Relaxed point defects in MgAlScO4 (C2/m)

Each is one defect in a periodic cell, named by the atoms that it adds and removes. Nearby atoms may have rearranged, and its site needn't be the most stable one. Unless it was free, the lattice is the bulk crystal's, which may come from another functional.

O in place of one Al atom (Al11Mg12O49Sc12, charge -5), loosely relaxed in r2SCAN:
84
Lattice="0 -9.7004 0 7.6629 -4.8502 5.6528 -1.1921 0 11.2307" pbc="T T T"
O 0.764 -8.208 1.065
O 0.745 -1.541 1.069
O 0.525 -4.83 1.376
Mg 1.004 -6.524 2.005
Mg 1.095 -3.185 2.023
Mg 1.365 -9.723 2.11
O 2.962 -6.547 2.21
O 0.675 -9.698 3.934
O 0.664 -6.543 3.966
O 0.618 -3.154 3.952
Sc 3.638 -6.491 4.186
Sc 3.715 -3.228 4.186
Sc 4.183 -9.715 4.351
Al 0.663 -4.852 4.69
Al 0.756 -1.571 4.841
O 6.346 -9.697 4.923
Al 0.737 -8.122 4.852
O 2.515 -4.834 4.947
O 2.614 -11.277 5.036
O 2.589 -8.153 5.103
O 4.534 -6.467 6.141
O 4.536 -3.216 6.185
Al 6.376 -6.463 6.437
O 0.264 -4.853 6.37
Al 6.368 -12.969 6.453
O 4.518 -9.747 6.542
O 0.16 -8.071 6.541
O 0.32 -1.56 6.548
Al 6.425 -9.702 6.656
Sc 3.285 -11.323 7.103
Sc 3.432 -8.075 7.129
Sc 3.407 -4.851 7.054
O 6.297 -4.868 7.288
O 6.425 -11.448 7.404
O 6.32 -7.974 7.399
Mg 0.302 -6.352 7.637
Mg 0.276 -3.301 7.598
Mg 0.371 -9.678 7.665
O 2.273 -6.453 7.735
O 2.261 -3.294 7.729
O 2.283 -9.659 7.939
O 3.939 -4.869 9.041
O 3.996 -11.394 9.108
O 4.03 -8.011 9.141
Mg 5.883 -4.864 9.181
Mg 5.942 -11.367 9.307
Mg 5.994 -8.033 9.329
O 0.213 -6.858 9.495
O 0.27 -2.867 9.485
O -0.025 -9.717 9.634
Sc 2.611 -6.457 9.821
Sc 2.582 -3.264 9.821
Sc 3.063 -9.706 9.914
O 6.33 -13.022 10.21
O 6.325 -9.711 10.223
O 6.338 -6.376 10.264
Al 0.088 -8.188 10.569
Al 0.089 -1.551 10.57
O 1.865 -4.876 10.811
O 1.937 -11.2 10.937
O 1.914 -8.216 10.909
O 3.946 -6.39 11.709
O 3.954 -3.398 11.662
O 4.121 -9.631 11.78
Al 5.8 -13.04 11.898
Al 5.748 -6.364 11.923
Al 5.963 -9.69 12.199
O 5.636 -11.49 12.632
Sc 2.771 -4.865 12.6
Sc 3.264 -11.35 12.708
Sc 3.088 -8.074 12.737
O 5.861 -7.873 12.731
O 5.923 -4.856 12.913
O 1.845 -3.16 13.442
O 2.079 -9.729 13.577
O 6.564 -9.751 13.958
O 3.769 -11.434 14.708
O 3.73 -7.976 14.697
O 3.581 -4.881 14.654
Mg 5.8 -8.261 14.948
Mg 5.502 -4.877 14.905
Mg 5.815 -11.174 15.023
O 5.723 -12.95 15.994
O 5.753 -6.508 15.983

O in place of one Al atom (Al11Mg12O49Sc12, charge +2, atomic moments summing to 2.6 μB), loosely relaxed in r2SCAN:
84
Lattice="0 -9.7004 0 7.6629 -4.8502 5.6528 -1.1921 0 11.2307" pbc="T T T"
O 0.706 -1.599 0.882
O 0.753 -8.098 0.984
Mg 1.002 -9.71 2.003
Mg 1.065 -6.508 2.001
Mg 1.088 -3.181 1.972
O 2.998 -6.449 2.219
O 4.746 -4.864 3.539
O 0.61 -9.708 3.946
O 0.622 -6.462 3.938
O 0.622 -3.243 3.911
Sc 3.536 -9.716 4.175
Sc 3.6 -6.484 4.244
Sc 3.629 -3.228 4.257
Al 0.618 -8.088 4.837
Al 0.649 -4.845 4.845
Al 0.619 -1.629 4.833
O 2.453 -11.343 5.087
O 2.447 -8.083 5.089
O 2.49 -4.851 5.127
O 4.458 -9.707 6.196
O 4.576 -6.518 6.232
O 4.565 -3.189 6.263
Al 6.415 -12.929 6.435
Al 6.2 -9.706 6.422
Al 6.408 -6.495 6.464
O 0.131 -8.093 6.572
O 0.136 -4.84 6.568
O 0.137 -1.603 6.558
Sc 3.314 -8.093 7.045
Sc 3.306 -11.331 7.054
Sc 3.437 -4.843 7.089
O 6.587 -11.231 7.27
O 6.588 -8.175 7.276
O 6.453 -4.868 7.319
Mg 0.398 -6.453 7.601
Mg 0.35 -3.215 7.627
Mg 0.349 -9.709 7.655
O 2.333 -6.455 7.837
O 2.283 -9.706 7.875
O 2.296 -3.253 7.902
O 4.171 -11.301 9.002
O 4.148 -8.088 9.012
O 4.097 -4.867 9.106
Mg 6.118 -11.305 9.222
Mg 6.1 -8.105 9.23
Mg 6.058 -4.861 9.256
O -0.098 -6.664 9.447
O -0.266 -2.794 9.444
O -0.064 -9.699 9.635
Sc 3.083 -9.692 9.823
Sc 3.069 -6.552 9.792
Sc 3.172 -3.159 9.804
O 6.314 -12.931 10.262
O 6.33 -9.706 10.267
O 6.319 -6.486 10.263
Al 0.033 -8.092 10.489
Al 0.251 -1.525 10.501
O 1.992 -11.333 10.73
O 1.89 -8.091 10.709
O 0.491 -4.831 10.765
O 1.881 -4.838 10.874
O 4.002 -9.686 11.748
O 3.987 -6.466 11.746
O 4.018 -3.267 11.763
Al 5.857 -12.936 12.006
Al 5.841 -9.701 11.991
Al 5.836 -6.48 11.997
O -0.146 -4.857 12
Sc 2.992 -11.318 12.707
Sc 2.869 -8.101 12.658
Sc 3.054 -4.862 12.815
O 5.806 -11.317 12.88
O 5.83 -8.094 12.862
O 5.821 -4.86 12.926
O 1.758 -9.746 13.398
O 1.831 -3.242 13.445
O 3.55 -11.299 14.723
O 3.499 -8.126 14.678
Mg 5.455 -8.097 14.8
Mg 5.526 -11.369 14.867
Mg 5.503 -4.836 14.897
O 5.466 -9.709 15.927
O 5.409 -6.505 15.908
O 5.65 -12.957 15.959

O in place of one Al atom (Al11Mg12O49Sc12, charge -2, atomic moments summing to 0.9 μB), loosely relaxed in r2SCAN:
84
Lattice="0 -9.7004 0 7.6629 -4.8502 5.6528 -1.1921 0 11.2307" pbc="T T T"
O 0.703 -8.051 0.999
O 0.696 -1.624 1.009
O 0.257 -4.806 1.674
Mg 1.16 -6.416 1.929
Mg 1.05 -9.683 2.015
Mg 1.125 -3.203 2.029
O 3.013 -9.702 2.225
O 0.603 -9.694 3.928
O 0.62 -6.526 3.921
O 0.604 -3.159 3.963
Sc 3.849 -9.697 4.217
Sc 3.604 -6.479 4.193
Sc 3.606 -3.224 4.196
Al 0.622 -4.858 4.745
Al 0.69 -8.111 4.817
Al 0.695 -1.563 4.836
O 2.437 -4.849 5.009
O 2.532 -11.286 5.07
O 2.533 -8.106 5.074
O 4.513 -6.348 6.091
O 4.505 -3.333 6.101
O 4.512 -9.695 6.208
Al 6.345 -12.96 6.402
Al 6.347 -6.42 6.398
Al 6.367 -9.687 6.476
O 0.138 -8.133 6.528
O 0.174 -4.861 6.506
O 0.137 -1.548 6.541
Sc 3.355 -4.848 7.016
Sc 3.594 -11.33 7.074
Sc 3.602 -8.063 7.071
O 6.087 -11.415 7.261
O 6.076 -7.957 7.262
O 6.405 -4.84 7.315
Mg 0.422 -6.498 7.546
Mg 0.391 -3.207 7.549
Mg 0.471 -9.685 7.655
O 2.333 -3.192 7.737
O 2.396 -9.693 7.843
O 2.361 -6.51 7.781
O 4.054 -11.352 9.139
O 4.107 -8.081 9.136
O 3.977 -4.831 9.083
Mg 6.057 -11.339 9.213
Mg 6.092 -8.06 9.218
Mg 5.953 -4.838 9.236
O -0.02 -6.765 9.348
O 0.086 -2.955 9.399
O -0.009 -9.694 9.597
Sc 2.973 -9.696 9.839
Sc 2.958 -6.537 9.791
Sc 2.78 -3.168 9.757
O 6.311 -12.945 10.248
O 6.335 -9.704 10.228
O 6.301 -6.438 10.255
Al 0.02 -8.085 10.476
Al 0.017 -1.598 10.484
O 1.864 -11.258 10.812
O 1.87 -8.1 10.78
O 1.934 -4.907 10.865
O 0.603 -5.233 11.112
O 4.034 -6.5 11.736
O 3.992 -3.232 11.704
O 4.028 -9.687 11.754
Al 5.838 -12.927 11.966
Al 5.86 -9.703 11.972
Al 5.86 -6.47 11.985
Sc 2.959 -11.322 12.677
Sc 2.936 -8.087 12.686
O 5.853 -11.314 12.842
Sc 3.13 -4.859 12.753
O 5.907 -8.096 12.868
O 5.771 -4.843 12.897
O 1.864 -6.435 13.408
O 1.841 -3.274 13.39
O 3.603 -11.375 14.649
O 3.619 -8.033 14.65
O 3.571 -4.848 14.722
Mg 5.624 -11.295 14.916
Mg 5.664 -8.127 14.93
Mg 5.51 -4.851 14.888
O 5.673 -12.967 15.948
O 5.7 -6.449 15.94
O 5.448 -9.709 15.976

O in place of one Al atom (Al11Mg12O49Sc12, charge -4, atomic moments summing to 0.9 μB), loosely relaxed in r2SCAN:
84
Lattice="0 -9.7004 0 7.6629 -4.8502 5.6528 -1.1921 0 11.2307" pbc="T T T"
O 0.734 -1.567 1.046
O 0.748 -8.193 1.072
O 0.531 -4.826 1.314
Mg 1.002 -6.5 2.002
Mg 1.096 -3.201 2.017
Mg 1.312 -9.735 2.093
O 2.956 -6.517 2.212
O 0.651 -9.684 3.928
O 0.66 -6.504 3.974
O 0.635 -3.163 3.956
Sc 3.631 -6.487 4.2
Sc 3.696 -3.231 4.204
Sc 4.154 -9.711 4.352
Al 0.69 -4.835 4.732
Al 0.733 -8.101 4.846
Al 0.758 -1.558 4.826
O 6.347 -9.684 4.887
O 2.606 -11.266 5.041
O 2.523 -4.833 4.992
O 2.572 -8.142 5.107
O 4.546 -6.472 6.137
O 4.554 -3.202 6.183
Al 6.385 -6.472 6.434
O 0.244 -4.815 6.414
Al 6.386 -12.974 6.474
O 4.524 -9.736 6.514
O 0.148 -8.033 6.549
O 0.313 -1.511 6.531
Al 6.432 -9.693 6.628
Sc 3.32 -11.307 7.098
Sc 3.455 -8.067 7.129
Sc 3.489 -4.846 7.069
O 6.295 -4.878 7.3
O 6.428 -11.432 7.398
O 6.312 -7.983 7.397
Mg 0.361 -3.206 7.54
Mg 0.362 -6.347 7.646
Mg 0.38 -9.638 7.679
O 2.314 -6.431 7.746
O 2.306 -3.281 7.753
O 2.289 -9.652 7.93
O 4.02 -11.371 9.106
O 4.028 -8.018 9.149
O 3.998 -4.865 9.061
Mg 5.946 -4.858 9.21
Mg 5.965 -11.35 9.297
Mg 5.988 -8.024 9.315
O 0.129 -2.976 9.43
O 0.199 -6.888 9.477
O -0.022 -9.755 9.635
Sc 2.636 -6.468 9.829
Sc 2.699 -3.289 9.828
Sc 3.036 -9.709 9.902
O 6.345 -12.991 10.233
O 6.317 -9.691 10.236
O 6.346 -6.395 10.282
Al 0.056 -1.625 10.531
Al 0.07 -8.214 10.571
O 1.93 -4.868 10.812
O 1.906 -11.267 10.879
O 1.894 -8.223 10.907
O 4.012 -3.349 11.705
O 4.095 -9.622 11.777
O 3.98 -6.417 11.759
Al 5.851 -13.025 11.932
Al 5.793 -6.374 11.958
Al 5.936 -9.636 12.086
Sc 2.81 -4.864 12.619
O 5.629 -11.433 12.668
Sc 3.177 -11.341 12.716
Sc 3.016 -8.075 12.722
O 5.936 -7.897 12.783
O 5.939 -4.846 12.934
O 1.841 -3.17 13.445
O 2.028 -9.747 13.565
O 6.423 -9.934 13.889
O 3.742 -11.437 14.704
O 3.691 -7.985 14.667
O 3.57 -4.876 14.665
Mg 5.726 -8.236 14.906
Mg 5.491 -4.899 14.912
Mg 5.728 -11.253 15.101
O 5.726 -12.991 16.008
O 5.727 -6.523 15.971

Mg in place of one O atom (Al12Mg13O47Sc12, charge +2), loosely relaxed in r2SCAN:
84
Lattice="0 -9.7004 0 7.6629 -4.8502 5.6528 -1.1921 0 11.2307" pbc="T T T"
O 0.857 -8.234 0.966
O 0.795 -4.851 1.019
O 0.848 -1.471 0.968
Mg 1.078 -6.529 1.995
Mg 1.076 -3.175 1.997
Mg 0.665 -9.7 2.239
O 4.715 -11.28 3.535
O 4.72 -8.116 3.531
O 4.694 -4.853 3.465
O 0.637 -6.477 3.964
O 0.639 -3.224 3.968
O 0.629 -9.701 4.113
Sc 3.552 -6.46 4.222
Sc 3.553 -3.244 4.219
Sc 3.579 -9.693 4.291
Al 0.646 -8.062 4.92
Al 0.63 -4.852 4.853
Al 0.647 -1.638 4.921
O 2.452 -4.851 5.137
O 2.48 -11.325 5.154
O 2.476 -8.076 5.158
O 4.622 -9.703 6.205
O 4.573 -6.456 6.17
O 4.57 -3.246 6.168
Al 6.36 -12.945 6.411
Al 6.471 -9.703 6.448
Al 6.365 -6.457 6.411
O 0.123 -8.048 6.643
O 0.078 -4.848 6.602
O 0.125 -1.652 6.645
Sc 3.461 -11.337 7.063
Sc 3.461 -8.066 7.065
Sc 3.45 -4.852 7.076
O 6.545 -11.364 7.292
O 6.544 -8.042 7.291
O 6.41 -4.85 7.374
Mg 0.441 -6.443 7.643
Mg 0.443 -3.256 7.646
Mg 0.425 -9.699 7.65
O 2.375 -9.703 7.83
O 2.349 -6.468 7.831
O 2.351 -3.233 7.835
O 4.158 -11.357 9.053
O 4.163 -8.046 9.051
O 4.052 -4.851 9.084
Mg 6.106 -11.342 9.241
Mg 6.109 -8.064 9.241
Mg 5.932 -4.852 9.356
O -0.036 -9.7 9.597
O -0.008 -6.452 9.566
O -0.007 -3.246 9.569
Sc 3.173 -9.697 9.749
Sc 2.968 -6.475 9.831
Sc 2.967 -3.232 9.836
O 6.353 -12.932 10.311
O 6.32 -9.703 10.266
O 6.356 -6.474 10.311
Al -0.024 -8.048 10.41
Al -0.021 -1.651 10.414
Al 0.036 -4.851 10.502
O 1.869 -11.229 10.72
O 1.864 -8.172 10.715
O 1.854 -4.854 10.717
O 4.001 -9.702 11.745
O 4.034 -6.379 11.725
O 4.03 -3.319 11.731
Mg 1.293 -9.698 11.89
Al 5.859 -12.962 12.036
Al 5.834 -9.702 12.003
Al 5.862 -6.439 12.035
Sc 2.824 -4.855 12.667
Sc 3.247 -11.415 12.771
Sc 3.254 -7.983 12.766
O 5.71 -11.328 12.923
O 5.709 -8.074 12.923
O 5.898 -4.851 12.953
O 1.839 -6.523 13.417
O 1.838 -3.183 13.415
Mg 5.468 -11.294 14.922
Mg 5.471 -8.107 14.922
Mg 5.438 -4.85 14.885
O 5.724 -12.923 15.943
O 5.728 -6.479 15.942
O 5.761 -9.701 15.958

Mg in place of one O atom (Al12Mg13O47Sc12, charge +4), loosely relaxed in r2SCAN:
84
Lattice="0 -9.7004 0 7.6629 -4.8502 5.6528 -1.1921 0 11.2307" pbc="T T T"
O 1.184 -8.287 1.022
O 0.791 -4.85 1.023
O 1.182 -1.412 1.024
Mg 1.073 -6.54 1.995
Mg 1.073 -3.161 1.995
Mg 0.575 -9.699 2.129
O 4.669 -11.25 3.48
O 4.671 -8.154 3.48
O 4.695 -4.85 3.488
O 0.733 -9.7 3.992
O 0.601 -6.459 3.974
O 0.6 -3.241 3.974
Sc 3.514 -6.461 4.208
Sc 3.51 -3.244 4.209
Sc 3.742 -9.7 4.504
Al 0.656 -8.094 4.89
Al 0.616 -4.85 4.86
Al 0.656 -1.607 4.89
O 2.485 -11.299 5.143
O 2.485 -8.103 5.144
O 2.42 -4.854 5.115
O 4.464 -6.472 6.155
O 4.461 -3.227 6.154
O 4.646 -9.701 6.306
Al 6.188 -12.926 6.401
Al 6.192 -6.476 6.403
Al 6.509 -9.702 6.482
O 0.154 -8.07 6.633
O 0.013 -4.849 6.576
O 0.154 -1.629 6.633
Sc 3.352 -11.351 7.1
Sc 3.354 -8.05 7.099
Sc 3.347 -4.851 7.052
O 6.597 -11.419 7.284
O 6.598 -7.986 7.284
O 6.381 -4.85 7.287
Mg 0.379 -6.445 7.634
Mg 0.378 -3.253 7.635
Mg 0.428 -9.7 7.716
O 2.282 -6.456 7.833
O 2.281 -3.246 7.833
O 2.379 -9.699 7.913
O 4.192 -11.416 9.007
O 4.192 -7.984 9.008
O 4.037 -4.849 9.017
Mg 6.132 -11.373 9.25
Mg 6.131 -8.031 9.249
Mg 5.894 -4.852 9.311
O -0.036 -6.45 9.571
O -0.036 -3.251 9.573
O 0.022 -9.701 9.705
Sc 3.369 -9.701 9.735
Sc 2.964 -6.446 9.796
Sc 2.963 -3.252 9.795
O 6.389 -12.987 10.301
O 6.1 -9.702 10.283
O 6.389 -6.418 10.301
Al 0.006 -8.013 10.452
Al 0.028 -4.851 10.501
Al 0.007 -1.688 10.454
O 1.986 -11.28 10.69
O 1.987 -8.122 10.68
O 1.851 -4.851 10.714
Mg 1.352 -9.698 11.636
O 4.086 -6.302 11.714
O 4.084 -3.402 11.715
O 3.775 -9.7 11.942
Al 5.913 -13.005 12.035
Al 5.775 -9.702 12.042
Al 5.915 -6.397 12.036
Sc 3.311 -11.58 12.698
Sc 3.31 -7.823 12.7
Sc 2.8 -4.855 12.663
O 5.674 -11.352 12.909
O 5.673 -8.052 12.909
O 5.949 -4.85 13.025
O 1.845 -6.517 13.404
O 1.845 -3.189 13.403
Mg 5.447 -11.308 14.939
Mg 5.448 -8.095 14.94
Mg 5.446 -4.852 14.947
O 5.758 -12.918 16.038
O 5.715 -9.702 15.971
O 5.759 -6.485 16.039

Mg in place of one O atom (Al12Mg13O47Sc12, charge -2), loosely relaxed in r2SCAN:
84
Lattice="0 -9.7004 0 7.6629 -4.8502 5.6528 -1.1921 0 11.2307" pbc="T T T"
O 0.811 -8.238 0.807
O 0.812 -1.456 0.807
O 0.796 -4.85 1.087
Mg 1.039 -6.668 2.119
Mg 1.038 -3.03 2.121
Mg 0.869 -9.701 2.407
O 4.612 -4.85 3.499
O 4.572 -11.269 3.587
O 4.578 -8.13 3.588
O 0.584 -6.38 4.096
O 0.589 -3.324 4.099
Sc 2.95 -9.699 4.194
Sc 3.442 -6.511 4.263
Sc 3.427 -3.182 4.262
Al 0.68 -8.162 4.857
Al 0.677 -1.538 4.857
Al 0.615 -4.853 4.982
O 2.435 -4.853 5.276
O 2.449 -11.467 5.438
O 2.454 -7.933 5.432
O 4.652 -6.436 6.215
O 4.65 -3.265 6.211
Al 6.461 -12.968 6.418
O 4.712 -9.698 6.429
Al 6.462 -6.43 6.42
Al 6.518 -9.7 6.544
O 0.023 -7.976 6.693
O 0.004 -4.849 6.688
O 0.02 -1.721 6.699
Sc 3.582 -11.319 7.09
Sc 3.577 -8.079 7.089
Sc 3.524 -4.849 7.104
O 6.595 -11.397 7.349
O 6.599 -8.002 7.35
O 6.481 -4.848 7.37
Mg 0.481 -9.699 7.501
Mg 0.506 -6.429 7.659
Mg 0.508 -3.27 7.66
O 2.403 -9.701 7.87
O 2.395 -6.442 7.895
O 2.396 -3.261 7.894
O 4.213 -11.376 9.122
O 4.213 -8.023 9.123
O 4.106 -4.851 9.132
Mg 6.17 -11.355 9.313
Mg 6.169 -8.05 9.314
Mg 5.998 -4.853 9.313
O -0.09 -9.698 9.53
O -0.067 -6.383 9.533
O -0.071 -3.315 9.534
Sc 3.239 -9.7 9.751
Sc 3.007 -6.472 9.868
Sc 3.011 -3.228 9.867
O 6.305 -12.976 10.347
O 6.219 -9.702 10.347
Al -0.099 -7.988 10.277
O 6.31 -6.43 10.348
Al -0.098 -1.709 10.277
O 1.803 -11.241 10.576
O 1.803 -8.159 10.573
Al 0.018 -4.85 10.557
O 1.842 -4.849 10.719
Mg 1.041 -9.697 11.547
O 3.935 -9.702 11.753
O 3.975 -6.436 11.771
O 3.974 -3.261 11.772
Al 5.816 -12.935 12.069
Al 5.747 -9.701 12.063
Al 5.817 -6.465 12.071
Sc 2.817 -4.851 12.722
Sc 3.078 -11.354 12.842
Sc 3.088 -8.049 12.844
O 5.793 -4.849 12.943
O 5.587 -11.3 12.979
O 5.583 -8.104 12.979
O 1.792 -9.695 13.231
O 1.788 -6.497 13.389
O 1.785 -3.209 13.386
Mg 5.351 -4.849 14.86
Mg 5.311 -11.242 14.953
Mg 5.318 -8.159 14.954
O 5.669 -12.9 15.868
O 5.669 -6.499 15.871
O 5.73 -9.702 16.033

Mg in place of one O atom (Al12Mg13O47Sc12, charge -4), loosely relaxed in r2SCAN:
84
Lattice="0 -9.7004 0 7.6629 -4.8502 5.6528 -1.1921 0 11.2307" pbc="T T T"
O 0.804 -1.42 0.776
O 0.762 -8.202 0.949
O 0.804 -4.791 1.042
Mg 1.135 -6.549 2.02
Mg 1.197 -2.983 2.067
Mg 0.759 -9.681 2.431
O 4.649 -8.115 3.514
O 4.705 -5.06 3.626
O 4.687 -11.122 3.691
Sc 3.202 -9.705 3.96
O 0.701 -6.43 4.025
O 0.603 -3.356 3.964
Sc 3.378 -6.556 4.145
Sc 3.805 -3.243 4.175
O 0.46 -9.606 4.395
Al 0.717 -1.675 4.731
Al 0.701 -4.849 4.891
Al 0.601 -7.976 5.02
O 2.482 -11.411 5.212
O 2.496 -4.839 5.184
O 2.396 -8.058 5.347
O 4.632 -6.457 6.234
O 4.658 -3.235 6.252
O 4.713 -9.698 6.425
Al 6.448 -6.407 6.39
Al 6.465 -12.95 6.503
Al 6.527 -9.677 6.491
O 0.128 -1.701 6.528
O 0.114 -4.857 6.591
O 0.031 -8.004 6.758
Sc 3.482 -11.299 7.002
Sc 3.534 -8.086 7.042
Sc 3.494 -4.862 7.059
O 6.602 -7.992 7.266
O 6.622 -11.34 7.366
O 6.461 -4.842 7.448
Mg 0.422 -9.739 7.518
Mg 0.438 -3.25 7.592
Mg 0.426 -6.408 7.707
O 2.342 -9.704 7.805
O 2.345 -3.254 7.792
O 2.344 -6.45 7.854
O 4.143 -11.348 9.029
O 4.16 -8.063 9.063
O 4.1 -4.852 9.083
Mg 6.136 -8.094 9.177
Mg 6.063 -11.312 9.26
O -0.134 -9.68 9.431
Mg 5.991 -4.798 9.447
O -0.046 -3.277 9.509
O -0.031 -6.487 9.617
Sc 3.148 -9.709 9.751
Sc 2.923 -3.23 9.8
Sc 3 -6.459 9.851
O 6.314 -6.532 10.231
O 6.318 -9.699 10.258
Al -0.087 -1.626 10.261
O 6.332 -12.806 10.407
Al -0.041 -8.118 10.425
O 1.77 -11.225 10.523
Al 0.041 -4.849 10.528
O 1.848 -4.856 10.633
O 1.79 -8.273 10.727
O 4.049 -3.258 11.505
O 4.016 -9.684 11.676
O 4.037 -6.496 11.66
Al 5.857 -6.55 11.944
Mg 1.34 -9.982 12.046
Al 5.81 -9.645 11.962
Al 5.766 -12.917 12.172
Sc 2.97 -8.008 12.794
O 5.816 -4.982 12.811
Sc 3.171 -4.788 12.774
Sc 3.421 -11.509 12.894
O 5.745 -11.152 12.935
O 5.792 -8.098 12.933
O 1.847 -6.283 13.31
O 1.941 -3.266 13.395
Mg 5.406 -4.765 14.784
Mg 5.417 -11.364 14.93
Mg 5.37 -8.146 14.902
O 5.683 -6.477 15.843
O 5.684 -12.952 16.003
O 5.769 -9.723 15.975

Mg in place of one O atom (Al12Mg13O47Sc12, charge +3, atomic moments summing to 0.4 μB), loosely relaxed in r2SCAN:
84
Lattice="0 -9.7004 0 7.6629 -4.8502 5.6528 -1.1921 0 11.2307" pbc="T T T"
O 0.974 -8.262 0.993
O 0.791 -4.851 1.023
O 0.975 -1.439 0.994
Mg 1.075 -6.535 1.992
Mg 1.075 -3.167 1.993
Mg 0.579 -9.701 2.192
O 4.707 -11.271 3.505
O 4.707 -8.13 3.505
O 4.685 -4.851 3.472
O 0.636 -6.48 3.963
O 0.636 -3.222 3.963
O 0.676 -9.701 4.053
Sc 3.526 -6.463 4.216
Sc 3.526 -3.239 4.215
Sc 3.678 -9.7 4.399
Al 0.616 -4.851 4.847
Al 0.656 -8.079 4.903
Al 0.656 -1.623 4.904
O 2.435 -4.852 5.124
O 2.487 -11.305 5.15
O 2.487 -8.098 5.15
O 4.633 -9.701 6.24
O 4.517 -6.465 6.163
O 4.516 -3.236 6.163
Al 6.275 -12.933 6.403
Al 6.276 -6.47 6.404
Al 6.49 -9.702 6.461
O 0.144 -8.062 6.634
O 0.069 -4.85 6.595
O 0.144 -1.637 6.634
Sc 3.414 -11.341 7.086
Sc 3.413 -8.06 7.086
Sc 3.394 -4.851 7.063
O 6.564 -11.385 7.286
O 6.564 -8.018 7.286
O 6.373 -4.851 7.331
Mg 0.411 -6.449 7.64
Mg 0.411 -3.251 7.64
Mg 0.423 -9.7 7.677
O 2.319 -6.47 7.836
O 2.32 -3.232 7.836
O 2.369 -9.701 7.862
O 4.168 -11.376 9.047
O 4.169 -8.025 9.046
O 4.031 -4.851 9.06
Mg 6.118 -11.355 9.243
Mg 6.119 -8.049 9.243
Mg 5.898 -4.853 9.341
O -0.018 -9.701 9.641
O -0.012 -6.457 9.575
O -0.012 -3.245 9.575
Sc 3.227 -9.7 9.75
Sc 2.958 -6.462 9.821
Sc 2.958 -3.24 9.82
O 6.369 -12.957 10.303
O 6.286 -9.703 10.267
O 6.369 -6.448 10.303
Al -0.015 -8.038 10.431
Al -0.014 -1.664 10.432
Al 0.034 -4.851 10.504
O 1.915 -11.238 10.732
O 1.914 -8.164 10.73
O 1.853 -4.851 10.721
O 4.056 -6.354 11.727
O 4.055 -3.346 11.727
Mg 1.275 -9.7 11.815
O 3.972 -9.7 11.8
Al 5.89 -12.98 12.033
Al 5.833 -9.701 12.013
Al 5.891 -6.422 12.033
Sc 3.285 -11.473 12.727
Sc 3.285 -7.929 12.727
Sc 2.816 -4.851 12.667
O 5.717 -11.342 12.918
O 5.716 -8.061 12.919
O 5.919 -4.851 12.979
O 1.844 -6.531 13.406
O 1.844 -3.171 13.405
Mg 5.467 -11.302 14.925
Mg 5.467 -8.101 14.926
Mg 5.437 -4.851 14.906
O 5.733 -12.922 15.982
O 5.746 -9.702 15.961
O 5.735 -6.481 15.983

Mg in place of one O atom (Al12Mg13O47Sc12, charge +1, atomic moments summing to 0.7 μB), relaxed in r2SCAN:
84
Lattice="0 -9.7004 0 7.6629 -4.8502 5.6528 -1.1921 0 11.2307" pbc="T T T"
O 0.824 -1.477 0.944
O 0.856 -8.249 0.973
O 0.793 -4.853 1.021
Mg 1.085 -6.533 1.994
Mg 1.08 -3.167 1.994
Mg 0.706 -9.737 2.292
O 4.716 -11.29 3.54
O 4.705 -8.131 3.526
O 4.7 -4.848 3.469
O 0.636 -6.477 3.958
O 0.643 -3.231 3.963
O 0.565 -9.687 4.176
Sc 3.51 -9.714 4.232
Sc 3.57 -6.465 4.214
Sc 3.537 -3.232 4.21
Al 0.641 -4.854 4.845
Al 0.634 -8.043 4.934
Al 0.642 -1.648 4.924
O 2.456 -4.861 5.135
O 2.455 -11.368 5.201
O 2.462 -8.055 5.16
O 4.629 -9.709 6.237
O 4.588 -6.455 6.173
O 4.584 -3.253 6.173
Al 6.376 -12.959 6.425
Al 6.465 -9.705 6.449
Al 6.384 -6.455 6.415
O 0.089 -4.85 6.597
O 0.111 -8.035 6.656
O 0.11 -1.653 6.65
Sc 3.474 -11.32 7.053
Sc 3.472 -8.084 7.051
Sc 3.457 -4.849 7.079
O 6.557 -11.37 7.292
O 6.549 -8.044 7.291
O 6.427 -4.856 7.391
Mg 0.418 -9.696 7.641
Mg 0.445 -3.255 7.643
Mg 0.447 -6.437 7.653
O 2.36 -9.699 7.822
O 2.354 -6.468 7.824
O 2.35 -3.237 7.836
O 4.165 -8.049 9.047
O 4.16 -11.355 9.055
O 4.07 -4.843 9.08
Mg 6.105 -11.334 9.235
Mg 6.109 -8.07 9.234
Mg 5.951 -4.848 9.372
O -0.052 -9.698 9.58
O -0.012 -6.452 9.573
O -0.01 -3.246 9.564
Sc 3.173 -9.7 9.745
Sc 2.981 -6.473 9.832
Sc 2.979 -3.226 9.835
O 6.336 -12.906 10.323
O 6.35 -9.702 10.257
O 6.351 -6.491 10.311
Al -0.025 -8.052 10.413
Al -0.029 -1.646 10.401
Al 0.04 -4.847 10.507
O 1.85 -11.212 10.715
O 1.853 -8.178 10.697
O 1.855 -4.849 10.712
O 4.05 -9.708 11.697
O 4.045 -6.358 11.688
O 4.028 -3.305 11.72
Mg 1.291 -9.684 11.919
Al 5.844 -12.942 12.043
Al 5.851 -9.703 11.99
Al 5.854 -6.443 12.033
Sc 2.849 -4.848 12.672
Sc 3.218 -11.398 12.775
Sc 3.272 -7.981 12.761
O 5.719 -11.314 12.941
O 5.72 -8.081 12.923
O 5.887 -4.844 12.943
O 1.839 -6.513 13.414
O 1.825 -3.217 13.409
Mg 5.459 -11.296 14.932
Mg 5.453 -8.111 14.92
Mg 5.437 -4.846 14.88
O 5.716 -6.478 15.928
O 5.728 -12.925 15.95
O 5.767 -9.699 15.96
